Relaxed point defects in Nb3AlC (Cmcm)

Each is one defect in a periodic cell, named by the atoms that it adds and removes. Nearby atoms may have rearranged, and its site needn't be the most stable one. Unless it was free, the lattice is the bulk crystal's, which may come from another functional.

Be in place of one Al atom (Al11BeC12Nb36), relaxed in PBEsol:
60
Lattice="-9.6636 0 0 0 -10.8074 0 4.8318 5.4037 8.4926" pbc="T T T"
C -8.051 -5.386 0.01
C -1.604 -5.388 0.01
C -6.451 -0.018 0.007
C -3.204 -0.018 0.007
C 0.004 -0.016 0.017
Nb -6.444 -6.809 0.39
Nb -3.212 -6.81 0.39
Nb 0.005 -6.798 0.396
Nb -4.827 -1.414 0.375
Nb -1.578 -1.441 0.45
Nb -8.077 -1.441 0.45
Al -8.046 -8.149 2.125
Al -4.829 -8.144 2.125
Al -1.609 -8.148 2.125
Nb -4.827 -4.924 2.125
Nb -8.08 -4.824 2.125
Nb -1.575 -4.825 2.125
Be 0.004 -2.783 2.125
Al -6.409 -2.746 2.125
Al -3.246 -2.746 2.125
Nb -6.434 0.488 2.125
Nb -3.222 0.49 2.125
Nb 0.004 0.51 2.125
Nb -1.578 -1.441 3.799
Nb 1.586 -1.441 3.799
Nb -6.444 -6.809 3.859
Nb -3.212 -6.81 3.859
Nb 0.005 -6.798 3.854
Nb -4.827 -1.414 3.875
C -1.604 -5.388 4.239
C 1.613 -5.386 4.24
C -6.451 -0.017 4.242
C -3.204 -0.017 4.242
C 0.004 -0.016 4.232
C -4.828 -5.403 4.256
Nb -6.434 -3.985 4.637
Nb -3.22 -3.985 4.637
Nb 0.004 -3.954 4.587
Nb -4.828 1.408 4.629
Nb -1.607 1.401 4.637
Nb 1.615 1.4 4.637
Nb -4.827 -5.898 6.38
Nb -1.606 -5.886 6.37
Nb 1.615 -5.885 6.37
Al -4.827 -2.652 6.383
Al -1.604 -2.659 6.366
Al 1.612 -2.659 6.366
Nb -3.217 -0.481 6.372
Nb 0.004 -0.495 6.362
Nb 3.226 -0.482 6.372
Al -3.22 2.745 6.376
Al 3.228 2.745 6.375
Al 0.005 2.752 6.359
Nb -3.217 -4.003 8.105
Nb 0.004 -3.996 8.112
Nb 3.225 -4.003 8.104
Nb -1.602 1.418 8.105
Nb 1.611 1.418 8.105
Nb -4.828 1.449 8.155
C 0.004 0.001 8.486
